Relaxed structures from a DFT study of these cases:
- MoO2Cl2 adsorbed on a full inhibitor layer of ethanol (bound by EtOH → C2H5O* + ½ H2; 4.7 per nm²) on bare Cu(111)
- the reaction MoO2Cl2 → MoO2Cl* + Cl* at a full inhibitor layer of ethanol (bound by EtOH → C2H5O* + ½ H2; 4.7 per nm²) on bare Cu(111)
- the reaction [C2H5O]* + MoO2Cl2 → Cl* + [C2H5O]MoO2Cl at a full inhibitor layer of ethanol (bound by EtOH → C2H5O* + ½ H2; 4.7 per nm²) on bare Cu(111)
- MoO2Cl2 adsorbed on a full inhibitor layer of ethanol (bound by EtOH → C2H5O* + ½ H2; 4.7 per nm²), less one molecule per cell, on bare Cu(111)
- the reaction MoO2Cl2 → MoO2Cl* + Cl* at a full inhibitor layer of ethanol (bound by EtOH → C2H5O* + ½ H2; 4.7 per nm²), less one molecule per cell, on bare Cu(111)

They can include metastable forms and reference structures, such as a clean host or a free molecule. Learned potentials proposed many of the starting structures, and made any amorphous part.

A slab (C14Cu108H35O7), relaxed in r2SCAN+rVV10 with the first 54 atoms held:
164
Lattice="13.0813 0 0 -6.5407 11.3288 0 0 0 25" pbc="T T F"
Cu 2.907 0 6
Cu 7.267 0 6
Cu 11.628 0 6
Cu 0.727 1.259 6
Cu 5.087 1.259 6
Cu 9.448 1.259 6
Cu -1.454 2.518 6
Cu 2.907 2.518 6
Cu 7.267 2.518 6
Cu 0.727 3.776 6
Cu 5.087 3.776 6
Cu 9.448 3.776 6
Cu -1.454 5.035 6
Cu 2.907 5.035 6
Cu 7.267 5.035 6
Cu -3.634 6.294 6
Cu 0.727 6.294 6
Cu 5.087 6.294 6
Cu -1.454 7.553 6
Cu 2.907 7.553 6
Cu 7.267 7.553 6
Cu -3.634 8.811 6
Cu 0.727 8.811 6
Cu 5.087 8.811 6
Cu -5.814 10.07 6
Cu -1.453 10.07 6
Cu 2.907 10.07 6
Cu 1.454 0 8.056
Cu 5.814 0 8.056
Cu 10.174 0 8.056
Cu -0.727 1.259 8.056
Cu 3.634 1.259 8.056
Cu 7.994 1.259 8.056
Cu 1.454 2.518 8.056
Cu 5.814 2.518 8.056
Cu 10.174 2.518 8.056
Cu -0.727 3.776 8.056
Cu 3.634 3.776 8.056
Cu 7.994 3.776 8.056
Cu -2.907 5.035 8.056
Cu 1.454 5.035 8.056
Cu 5.814 5.035 8.056
Cu -0.727 6.294 8.056
Cu 3.634 6.294 8.056
Cu 7.994 6.294 8.056
Cu -2.907 7.553 8.056
Cu 1.454 7.553 8.056
Cu 5.814 7.553 8.056
Cu -5.087 8.811 8.056
Cu -0.727 8.811 8.056
Cu 3.634 8.811 8.056
Cu -2.907 10.07 8.056
Cu 1.454 10.07 8.056
Cu 5.814 10.07 8.056
Cu 2.167 1.245 10.11
Cu 10.899 1.233 10.105
Cu 6.509 1.25 10.09
Cu -0.003 2.511 10.142
Cu 4.347 2.498 10.083
Cu 8.732 2.514 10.102
Cu 10.877 3.749 10.098
Cu 2.181 3.764 10.12
Cu 6.545 3.776 10.085
Cu -0.002 5.021 10.072
Cu 4.329 5.023 10.099
Cu 8.726 5.005 10.136
Cu -2.2 6.306 10.12
Cu 2.175 6.288 10.119
Cu 6.549 6.267 10.084
Cu -0.009 7.533 10.121
Cu 4.355 7.549 10.086
Cu 8.722 7.522 10.081
Cu -2.182 8.808 10.086
Cu 2.161 8.798 10.111
Cu 6.522 8.806 10.116
Cu -4.374 10.076 10.115
Cu -0.014 10.051 10.082
Cu 4.352 10.053 10.117
Cu -2.188 11.316 10.133
Cu 2.185 11.316 10.115
Cu 6.534 11.316 10.091
Cu -1.465 5.036 12.044
Cu 7.245 0.013 12.082
Cu -1.407 2.537 12.141
Cu 2.902 2.54 12.116
Cu 7.234 2.498 12.076
Cu 5.099 3.779 12.085
Cu 0.687 6.313 12.127
Cu 5.112 6.261 12.086
Cu 2.902 7.507 12.121
Cu 7.262 7.536 12.087
Cu -3.668 8.784 12.08
Cu 0.749 8.819 12.139
Cu -1.48 10.086 12.129
Cu 5.053 11.297 12.117
Cu 9.386 1.203 12.153
Cu 0.737 1.263 12.154
Cu 5.148 1.267 12.188
Cu 0.707 3.737 12.161
Cu 9.428 3.76 12.224
Cu 2.996 5.031 12.192
Cu 7.208 5.006 12.177
Cu -3.645 6.326 12.199
Cu -1.517 7.49 12.179
Cu 5.138 8.749 12.178
Cu 7.281 10.003 12.177
Cu 2.85 10.11 12.163
Cu -3.657 11.25 12.176
O 3.599 1.284 13.521
O 10.268 2.336 13.528
O 1.448 5.066 13.506
O -0.747 8.798 13.503
O 3.58 8.815 13.508
O 6.503 11.32 13.54
O 8.643 5.113 13.584
H 4.206 3.592 14.764
H -0.82 5.56 14.835
C 3.535 1.547 14.917
C 10.271 2.209 14.942
H -0.448 3.836 14.942
C 1.286 5.104 14.916
C 3.366 8.69 14.907
C -0.859 8.919 14.913
H -0.742 11.067 14.896
H 9.086 0.422 14.98
C 8.511 5.184 14.993
H 6.454 5.782 14.966
H 4.096 6.671 15.001
H 7.604 7.124 14.967
H 7.428 9.238 14.972
H -4.468 10.542 14.99
C 6.563 11.202 14.954
H 8.139 1.904 15.068
H 5.498 2.424 15.065
H 2.31 8.441 15.08
H 0.809 10.262 15.126
H 11.19 1.7 15.249
H 2.497 1.792 15.179
H -1.922 8.862 15.184
C 4.463 2.677 15.31
C -0.152 4.826 15.299
H 1.6 6.09 15.281
H 5.316 7.905 15.339
H 5.586 10.864 15.324
H 0.214 0.866 15.384
C 9.063 1.428 15.409
H 10.286 3.211 15.386
H 8.291 4.18 15.377
H 1.952 4.357 15.366
H 9.469 5.508 15.422
C 7.403 6.132 15.38
H -0.351 8.064 15.381
H 3.555 9.662 15.382
C -5.44 10.229 15.378
C -0.251 10.221 15.386
H 3.803 0.633 15.461
C 4.27 7.633 15.494
H 4.394 2.879 16.383
H -0.287 4.866 16.383
H 9.039 1.348 16.499
H 7.307 6.214 16.466
H -5.382 10.161 16.468
H -0.351 10.334 16.469
H 4.095 7.514 16.567

A slab (C14Cl2Cu108H35MoO9), relaxed in r2SCAN+rVV10 with the first 54 atoms held:
169
Lattice="13.0813 0 0 -6.5407 11.3288 0 0 0 27.5" pbc="T T F"
Cu 2.907 0 6
Cu 7.267 0 6
Cu 11.628 0 6
Cu 0.727 1.259 6
Cu 5.087 1.259 6
Cu 9.448 1.259 6
Cu -1.454 2.518 6
Cu 2.907 2.518 6
Cu 7.267 2.518 6
Cu 0.727 3.776 6
Cu 5.087 3.776 6
Cu 9.448 3.776 6
Cu -1.454 5.035 6
Cu 2.907 5.035 6
Cu 7.267 5.035 6
Cu -3.634 6.294 6
Cu 0.727 6.294 6
Cu 5.087 6.294 6
Cu -1.454 7.553 6
Cu 2.907 7.553 6
Cu 7.267 7.553 6
Cu -3.634 8.811 6
Cu 0.727 8.811 6
Cu 5.087 8.811 6
Cu -5.814 10.07 6
Cu -1.453 10.07 6
Cu 2.907 10.07 6
Cu 1.454 0 8.055
Cu 5.814 0 8.055
Cu 10.174 0 8.055
Cu -0.727 1.259 8.055
Cu 3.634 1.259 8.055
Cu 7.994 1.259 8.055
Cu 1.454 2.518 8.055
Cu 5.814 2.518 8.055
Cu 10.174 2.518 8.055
Cu -0.727 3.776 8.055
Cu 3.634 3.776 8.055
Cu 7.994 3.776 8.055
Cu -2.907 5.035 8.055
Cu 1.454 5.035 8.055
Cu 5.814 5.035 8.055
Cu -0.727 6.294 8.055
Cu 3.634 6.294 8.055
Cu 7.994 6.294 8.055
Cu -2.907 7.553 8.055
Cu 1.454 7.553 8.055
Cu 5.814 7.553 8.055
Cu -5.087 8.811 8.055
Cu -0.727 8.811 8.055
Cu 3.634 8.811 8.055
Cu -2.907 10.07 8.055
Cu 1.454 10.07 8.055
Cu 5.814 10.07 8.055
Cu 4.341 0.001 10.105
Cu 6.523 1.228 10.105
Cu 10.877 1.234 10.123
Cu -0.002 2.501 10.141
Cu 4.353 2.495 10.089
Cu 8.73 2.493 10.104
Cu 2.184 3.753 10.097
Cu 6.535 3.783 10.105
Cu 10.895 3.762 10.072
Cu 0.01 5.015 10.08
Cu 4.344 5.005 10.101
Cu 8.724 5.019 10.124
Cu -2.203 6.308 10.133
Cu 2.167 6.283 10.102
Cu 6.558 6.285 10.07
Cu -0.028 7.519 10.139
Cu 4.359 7.547 10.068
Cu 8.719 7.541 10.086
Cu -2.179 8.787 10.064
Cu 2.173 8.815 10.09
Cu 6.526 8.797 10.143
Cu -4.377 10.074 10.101
Cu -0.005 10.067 10.076
Cu 4.332 10.054 10.133
Cu 6.528 11.323 10.077
Cu 2.171 1.235 10.155
Cu 2.185 11.316 10.156
Cu -1.453 5.049 12.048
Cu 5.102 6.265 12.033
Cu -1.4 2.53 12.115
Cu 2.877 2.492 12.144
Cu 7.257 2.506 12.057
Cu 0.711 3.746 12.145
Cu 9.423 3.81 12.14
Cu 2.977 5.041 12.128
Cu 2.885 7.521 12.068
Cu 7.273 7.582 12.132
Cu -3.624 8.821 12.063
Cu 0.684 8.792 12.07
Cu -1.461 10.041 12.076
Cu 5.058 11.299 12.101
Cu 5.106 1.213 12.171
Cu 9.413 1.219 12.241
Cu 0.744 1.263 12.203
Cu 5.108 3.791 12.152
Cu 7.227 4.97 12.163
Cu -3.58 6.298 12.177
Cu 0.677 6.335 12.178
Cu 5.122 8.739 12.181
Cu 2.868 10.038 12.247
Cu 7.272 10.039 12.151
Cu -3.621 11.282 12.22
Cu 0.671 11.295 12.152
Cu -1.473 7.57 12.278
O 4.358 2.544 13.51
O 10.286 2.648 13.493
O 1.519 5.026 13.482
O 7.962 6.274 13.485
O 6.421 11.269 13.528
O 3.665 8.583 13.574
Cl 1.917 11.257 14.104
O -2.055 7.99 14.24
O -3.644 11.266 14.193
Mo -2.495 9.99 14.598
H -1.416 6.116 14.73
H 5.793 7.337 14.668
H 2.076 8.007 14.735
H 6.507 3.432 14.803
C 3.172 8.031 14.801
C 4.519 2.638 14.926
H 1.877 2.74 14.85
C 10.539 2.776 14.89
H 0.186 3.223 14.943
C 1.55 4.873 14.902
H 5.782 5.579 14.897
C 7.745 6.476 14.883
H 3.515 6.992 14.869
H 6.627 9.744 14.904
C 6.2 10.755 14.856
H 6.429 1.666 14.986
H -1.863 3.625 15.037
H 5.119 10.666 14.995
O -1.064 10.695 15.138
H 11.051 1.868 15.224
H 8.708 3.817 15.228
C 6.27 6.51 15.202
H 8.219 7.418 15.167
C 5.978 2.61 15.296
C 1.19 3.464 15.296
H 4.054 3.573 15.261
H 2.552 5.134 15.26
H 0.849 5.588 15.34
C -1.742 7.026 15.256
H 3.983 1.801 15.385
H 8.244 5.673 15.435
H 0.226 7.816 15.629
H 8.641 2.104 15.654
C 9.268 2.992 15.671
H 1.337 0.409 15.775
H -2.652 6.785 15.813
C 0.267 0.287 15.934
H -0.202 1.269 15.97
C 3.585 8.789 16.042
H 3.222 9.816 16.014
C -0.659 7.515 16.193
H 4.667 8.792 16.17
H 6.11 6.653 16.274
H 6.11 2.713 16.376
H 1.217 3.339 16.382
Cl -3.651 9.224 16.484
H 9.496 3.245 16.71
H -0.996 8.372 16.776
H -0.378 6.724 16.892
H 3.143 8.297 16.913
H -6.422 11.131 16.903

A slab (C12ClCu108H30O6), relaxed in r2SCAN+rVV10 with the first 54 atoms held:
157
Lattice="13.0813 0 0 -6.5407 11.3288 0 0 0 27.5" pbc="T T F"
Cu 2.907 0 6
Cu 7.267 0 6
Cu 11.628 0 6
Cu 0.727 1.259 6
Cu 5.087 1.259 6
Cu 9.448 1.259 6
Cu -1.454 2.518 6
Cu 2.907 2.518 6
Cu 7.267 2.518 6
Cu 0.727 3.776 6
Cu 5.087 3.776 6
Cu 9.448 3.776 6
Cu -1.454 5.035 6
Cu 2.907 5.035 6
Cu 7.267 5.035 6
Cu -3.634 6.294 6
Cu 0.727 6.294 6
Cu 5.087 6.294 6
Cu -1.454 7.553 6
Cu 2.907 7.553 6
Cu 7.267 7.553 6
Cu -3.634 8.811 6
Cu 0.727 8.811 6
Cu 5.087 8.811 6
Cu -5.814 10.07 6
Cu -1.453 10.07 6
Cu 2.907 10.07 6
Cu 1.454 0 8.055
Cu 5.814 0 8.055
Cu 10.174 0 8.055
Cu -0.727 1.259 8.055
Cu 3.634 1.259 8.055
Cu 7.994 1.259 8.055
Cu 1.454 2.518 8.055
Cu 5.814 2.518 8.055
Cu 10.174 2.518 8.055
Cu -0.727 3.776 8.055
Cu 3.634 3.776 8.055
Cu 7.994 3.776 8.055
Cu -2.907 5.035 8.055
Cu 1.454 5.035 8.055
Cu 5.814 5.035 8.055
Cu -0.727 6.294 8.055
Cu 3.634 6.294 8.055
Cu 7.994 6.294 8.055
Cu -2.907 7.553 8.055
Cu 1.454 7.553 8.055
Cu 5.814 7.553 8.055
Cu -5.087 8.811 8.055
Cu -0.727 8.811 8.055
Cu 3.634 8.811 8.055
Cu -2.907 10.07 8.055
Cu 1.454 10.07 8.055
Cu 5.814 10.07 8.055
Cu 2.16 1.249 10.1
Cu 6.521 1.228 10.112
Cu 10.891 1.228 10.115
Cu -0.01 2.503 10.139
Cu 4.352 2.491 10.092
Cu 8.724 2.504 10.09
Cu 2.176 3.758 10.105
Cu 6.528 3.778 10.119
Cu 10.888 3.751 10.086
Cu 0.002 5.014 10.079
Cu 4.341 5.002 10.107
Cu 8.714 5.013 10.144
Cu -2.212 6.282 10.092
Cu 2.173 6.273 10.12
Cu 6.552 6.281 10.081
Cu 0.006 7.529 10.116
Cu 4.348 7.55 10.084
Cu 8.71 7.524 10.09
Cu -2.181 8.806 10.081
Cu 2.162 8.8 10.104
Cu -4.393 10.05 10.077
Cu -0.008 10.046 10.094
Cu 4.346 10.055 10.12
Cu -2.167 11.313 10.11
Cu 6.522 11.31 10.089
Cu 6.524 8.785 10.156
Cu 2.165 11.314 10.152
Cu -1.411 2.527 12.126
Cu 2.859 2.472 12.124
Cu 7.257 2.492 12.075
Cu -1.471 5.048 12.061
Cu 5.091 6.262 12.052
Cu -1.481 7.533 12.101
Cu 2.876 7.503 12.112
Cu -3.622 8.81 12.076
Cu 0.678 8.78 12.138
Cu -3.628 11.282 12.062
Cu 5.062 11.3 12.14
Cu 7.238 0.004 12.177
Cu 0.746 1.246 12.159
Cu 5.083 1.222 12.181
Cu 9.4 1.202 12.181
Cu 0.697 3.736 12.151
Cu 5.097 3.777 12.163
Cu 9.426 3.792 12.156
Cu 2.971 5.035 12.158
Cu 7.226 4.961 12.187
Cu -3.567 6.3 12.191
Cu 0.664 6.316 12.162
Cu 7.259 7.572 12.152
Cu 5.117 8.761 12.178
Cu -5.779 10.028 12.164
Cu -1.497 10.043 12.167
Cu 2.868 10.088 12.16
O 4.278 2.542 13.542
O 10.226 2.494 13.494
O 1.471 5.029 13.495
O 7.988 6.275 13.507
O 3.543 8.754 13.508
O -6.521 11.296 13.563
Cl -0.005 10.035 14.085
H 2.369 0.565 14.663
H -4.342 10.137 14.761
C 10.398 2.461 14.906
C 4.357 2.781 14.94
H -0.003 3.338 14.933
H 6.36 3.526 14.861
C 1.295 5.045 14.91
C 7.931 6.415 14.92
H 6.259 7.764 14.922
C 3.237 8.649 14.899
C -6.198 11.227 14.946
H 5.809 6.056 15.028
H 2.223 8.242 15.001
H 2.607 10.684 15.096
H 11.032 1.602 15.154
H 6.242 1.788 15.18
H 1.699 2.943 15.167
H 10.926 3.373 15.212
H 3.898 3.755 15.154
H 0.508 5.768 15.156
H 8.657 7.181 15.223
C -4.709 11.084 15.169
H 8.521 1.485 15.268
H -0.026 0.808 15.438
C 5.793 2.759 15.398
H 8.465 3.245 15.391
C 0.921 3.668 15.414
H 2.225 5.396 15.375
H 8.236 5.467 15.38
C 6.537 6.802 15.364
H 3.936 7.938 15.354
H 6.359 10.371 15.388
H 3.778 2.012 15.467
H 4.32 10.422 15.462
C 9.069 2.364 15.61
C 3.319 10.002 15.565
H -4.47 11.121 16.236
H 5.871 2.952 16.472
H 0.773 3.672 16.498
H 6.479 6.882 16.452
H 3.076 9.927 16.628
H 9.205 2.293 16.692

A molecule (C2ClH5MoO3), relaxed in r2SCAN+rVV10:
12
C2ClH5MoO3
C 0.08 -1.372 0.744
C -1.09 -0.469 0.429
O -0.668 0.886 0.213
H -0.278 -2.382 0.948
H 0.62 -1.014 1.621
H 0.77 -1.427 -0.101
H -1.62 -0.8 -0.468
H -1.8 -0.429 1.257
Mo 0.591 1.582 -0.952
O 0.051 3.08 -1.505
O 0.747 0.544 -2.272
Cl 2.597 1.8 0.087

A slab (C12Cl2Cu108H30MoO8), relaxed in r2SCAN+rVV10 with the first 54 atoms held:
161
Lattice="13.0813 0 0 -6.5407 11.3288 0 0 0 22.5" pbc="T T F"
Cu 2.907 0 6
Cu 7.267 0 6
Cu 11.628 0 6
Cu 0.727 1.259 6
Cu 5.087 1.259 6
Cu 9.448 1.259 6
Cu -1.454 2.518 6
Cu 2.907 2.518 6
Cu 7.267 2.518 6
Cu 0.727 3.776 6
Cu 5.087 3.776 6
Cu 9.448 3.776 6
Cu -1.454 5.035 6
Cu 2.907 5.035 6
Cu 7.267 5.035 6
Cu -3.634 6.294 6
Cu 0.727 6.294 6
Cu 5.087 6.294 6
Cu -1.454 7.553 6
Cu 2.907 7.553 6
Cu 7.267 7.553 6
Cu -3.634 8.811 6
Cu 0.727 8.811 6
Cu 5.087 8.811 6
Cu -5.814 10.07 6
Cu -1.453 10.07 6
Cu 2.907 10.07 6
Cu 1.454 0 8.056
Cu 5.814 0 8.056
Cu 10.174 0 8.056
Cu -0.727 1.259 8.056
Cu 3.634 1.259 8.056
Cu 7.994 1.259 8.056
Cu 1.454 2.518 8.056
Cu 5.814 2.518 8.056
Cu 10.174 2.518 8.056
Cu -0.727 3.776 8.056
Cu 3.634 3.776 8.056
Cu 7.994 3.776 8.056
Cu -2.907 5.035 8.056
Cu 1.454 5.035 8.056
Cu 5.814 5.035 8.056
Cu -0.727 6.294 8.056
Cu 3.634 6.294 8.056
Cu 7.994 6.294 8.056
Cu -2.907 7.553 8.056
Cu 1.454 7.553 8.056
Cu 5.814 7.553 8.056
Cu -5.087 8.811 8.056
Cu -0.727 8.811 8.056
Cu 3.634 8.811 8.056
Cu -2.907 10.07 8.056
Cu 1.454 10.07 8.056
Cu 5.814 10.07 8.056
Cu 8.716 0.003 10.105
Cu 6.523 1.227 10.118
Cu 10.896 1.229 10.133
Cu 2.168 1.25 10.109
Cu -0.012 2.512 10.142
Cu 4.347 2.494 10.079
Cu 8.725 2.501 10.087
Cu 10.888 3.747 10.083
Cu 2.181 3.758 10.12
Cu 6.543 3.784 10.091
Cu -0.004 5.023 10.075
Cu 4.328 5.02 10.095
Cu 8.711 5.015 10.136
Cu -2.21 6.301 10.128
Cu 2.168 6.284 10.122
Cu 6.539 6.281 10.077
Cu -0.002 7.53 10.123
Cu 8.709 7.528 10.075
Cu 4.341 7.558 10.114
Cu -2.173 8.8 10.075
Cu 2.159 8.793 10.103
Cu 6.526 8.795 10.133
Cu -4.371 10.076 10.105
Cu 0.005 10.056 10.113
Cu 4.374 10.066 10.093
Cu -2.184 11.308 10.119
Cu 6.527 11.32 10.087
Cu -3.647 8.792 12.046
Cu 0.732 1.279 12.134
Cu 2.901 2.542 12.14
Cu 7.237 2.52 12.071
Cu 0.688 3.733 12.148
Cu 5.091 3.769 12.083
Cu 9.408 3.798 12.139
Cu -1.486 5.024 12.059
Cu 0.678 6.286 12.139
Cu 5.071 6.262 12.066
Cu 7.241 7.568 12.111
Cu -5.787 10.026 12.139
Cu -1.481 10.079 12.127
Cu 2.926 10.064 12.065
Cu 7.264 0.009 12.174
Cu 9.414 1.224 12.164
Cu 5.137 1.265 12.157
Cu -1.424 2.527 12.175
Cu 2.99 5.025 12.185
Cu 7.201 4.972 12.192
Cu -3.616 6.287 12.203
Cu -1.503 7.478 12.159
Cu 2.882 7.533 12.192
Cu 0.768 8.798 12.152
Cu 5.082 8.766 12.206
Cu -3.645 11.252 12.16
Cu 5.049 11.296 12.186
O 3.618 1.246 13.502
O 10.137 2.527 13.511
O 1.465 5.006 13.481
O 7.893 6.316 13.523
O -0.78 8.787 13.477
O -6.455 11.325 13.507
O 5.15 8.814 14.202
O 2.557 7.761 14.356
Mo 3.463 9.227 14.422
Cl 1.56 11.01 14.377
H 5.471 6.4 14.685
H 7.782 2.44 14.796
H 5.607 2.521 14.792
H -0.624 4.108 14.835
H 8.428 4.091 14.826
H -3.06 9.086 14.848
C 3.829 1.32 14.913
C 9.918 2.556 14.925
H 4.114 3.456 14.942
C 1.35 4.936 14.902
C 7.603 6.595 14.899
H -2.578 7.385 14.908
C -0.93 8.774 14.897
H -5.036 10.962 14.945
C -6.096 11.242 14.889
H -0.586 5.871 14.97
H 7.594 7.682 15.037
H 0.736 2.034 15.064
H 4.356 0.411 15.229
C 8.543 3.087 15.239
H 1.836 4.012 15.24
H 6.29 4.912 15.202
H 10.038 1.542 15.318
C 4.628 2.549 15.277
C -0.105 4.947 15.305
H 1.89 5.785 15.329
C 6.277 5.998 15.308
H -0.196 8.072 15.311
C -2.338 8.384 15.283
H -0.678 9.768 15.279
H 2.855 1.337 15.411
H 10.682 3.197 15.378
H 6.4 10.443 15.351
H 8.417 6.184 15.51
C 0.197 1.232 15.579
H 12.215 1.47 15.567
H 8.375 3.125 16.318
H 6.05 6.249 16.348
H 4.776 2.612 16.358
H -0.217 4.867 16.39
H -2.462 8.39 16.369
H 0.527 1.195 16.62
Cl 3.689 10.152 16.552

A slab (C12Cl2Cu108H30MoO8), relaxed in r2SCAN+rVV10 with the first 54 atoms held:
161
Lattice="13.0813 0 0 -6.5407 11.3288 0 0 0 22.5" pbc="T T F"
Cu 2.907 0 6
Cu 7.267 0 6
Cu 11.628 0 6
Cu 0.727 1.259 6
Cu 5.087 1.259 6
Cu 9.448 1.259 6
Cu -1.454 2.518 6
Cu 2.907 2.518 6
Cu 7.267 2.518 6
Cu 0.727 3.776 6
Cu 5.087 3.776 6
Cu 9.448 3.776 6
Cu -1.454 5.035 6
Cu 2.907 5.035 6
Cu 7.267 5.035 6
Cu -3.634 6.294 6
Cu 0.727 6.294 6
Cu 5.087 6.294 6
Cu -1.454 7.553 6
Cu 2.907 7.553 6
Cu 7.267 7.553 6
Cu -3.634 8.811 6
Cu 0.727 8.811 6
Cu 5.087 8.811 6
Cu -5.814 10.07 6
Cu -1.453 10.07 6
Cu 2.907 10.07 6
Cu 1.454 0 8.056
Cu 5.814 0 8.056
Cu 10.174 0 8.056
Cu -0.727 1.259 8.056
Cu 3.634 1.259 8.056
Cu 7.994 1.259 8.056
Cu 1.454 2.518 8.056
Cu 5.814 2.518 8.056
Cu 10.174 2.518 8.056
Cu -0.727 3.776 8.056
Cu 3.634 3.776 8.056
Cu 7.994 3.776 8.056
Cu -2.907 5.035 8.056
Cu 1.454 5.035 8.056
Cu 5.814 5.035 8.056
Cu -0.727 6.294 8.056
Cu 3.634 6.294 8.056
Cu 7.994 6.294 8.056
Cu -2.907 7.553 8.056
Cu 1.454 7.553 8.056
Cu 5.814 7.553 8.056
Cu -5.087 8.811 8.056
Cu -0.727 8.811 8.056
Cu 3.634 8.811 8.056
Cu -2.907 10.07 8.056
Cu 1.454 10.07 8.056
Cu 5.814 10.07 8.056
Cu 8.697 0.002 10.116
Cu 2.179 1.245 10.079
Cu 6.521 1.235 10.112
Cu 10.892 1.236 10.123
Cu -0.024 2.524 10.119
Cu 4.349 2.497 10.079
Cu 8.728 2.501 10.082
Cu 2.181 3.763 10.102
Cu 6.549 3.777 10.08
Cu 10.885 3.752 10.084
Cu 0.01 5.032 10.091
Cu 4.344 5.039 10.117
Cu -2.199 6.296 10.084
Cu 2.171 6.289 10.128
Cu 6.533 6.286 10.089
Cu -0.019 7.518 10.122
Cu 8.708 7.547 10.104
Cu -2.181 8.805 10.115
Cu 2.184 8.782 10.063
Cu 6.533 8.788 10.111
Cu -0.011 10.051 10.08
Cu 4.357 10.053 10.09
Cu -2.184 11.313 10.114
Cu 6.523 11.305 10.077
Cu 8.719 5.02 10.15
Cu 4.342 7.54 10.164
Cu -4.366 10.065 10.159
Cu -1.462 5.011 12.033
Cu 11.59 0.013 12.129
Cu 0.707 1.249 12.052
Cu 2.883 2.539 12.108
Cu 7.254 2.508 12.075
Cu 0.685 3.713 12.143
Cu 5.104 3.756 12.068
Cu 9.44 6.223 12.15
Cu 7.276 7.563 12.129
Cu 0.74 8.782 12.068
Cu -1.453 10.061 12.133
Cu 2.856 10.061 12.07
Cu 9.388 1.183 12.168
Cu 5.139 1.285 12.154
Cu -1.414 2.503 12.182
Cu 9.417 3.784 12.17
Cu 2.978 5.01 12.158
Cu 7.26 4.972 12.175
Cu 0.688 6.312 12.213
Cu 5.064 6.254 12.187
Cu -1.398 7.535 12.168
Cu 2.9 7.551 12.241
Cu -3.656 8.842 12.163
Cu 5.036 8.769 12.155
Cu -5.779 10.07 12.159
Cu -3.671 11.297 12.178
Cu 0.716 11.313 12.18
O 3.616 1.302 13.491
O 10.146 2.462 13.501
O 1.491 4.944 13.478
O 6.581 6.317 13.544
O -2.913 7.524 13.477
O 5.794 10.062 13.481
O 2.947 7.69 14.24
Cl -0.528 10.487 14.248
Mo 1.489 8.631 14.481
H 8.036 3.345 14.849
H 4.461 3.483 14.756
H -0.221 0.968 14.852
C 3.639 1.498 14.904
H 8.028 1.569 14.907
C 9.985 2.46 14.921
H -0.258 3.493 14.908
C 1.465 4.777 14.898
C -2.909 7.549 14.912
C 5.869 10.192 14.901
H -5.337 11.242 14.892
H 5.665 2.204 15.008
C 6.626 6.061 14.952
H -4.751 8.654 15.011
H 6.866 5.002 15.101
H -0.626 5.228 15.06
H -3.29 9.651 15.081
H 2.634 1.797 15.227
H 2.163 3.972 15.156
H 4.504 5.799 15.187
C 0.189 0.046 15.28
H 10.479 1.567 15.323
C 4.664 2.543 15.282
C 8.521 2.467 15.287
H 10.492 3.345 15.323
H -3.313 6.593 15.268
H -1.875 7.634 15.253
O 0.368 7.653 15.286
H 6.291 9.266 15.308
H 4.853 10.296 15.291
H 3.88 0.543 15.382
C 0.068 4.436 15.358
H 1.819 5.701 15.359
H 7.443 6.649 15.384
C -3.735 8.71 15.412
H 5.052 7.438 15.497
C 5.315 6.388 15.622
Cl 2.313 10.331 15.818
H 0.241 0.16 16.366
H 8.388 2.496 16.372
H 4.644 2.738 16.358
H 0.03 4.339 16.446
H -3.787 8.713 16.504
H 5.374 6.164 16.69
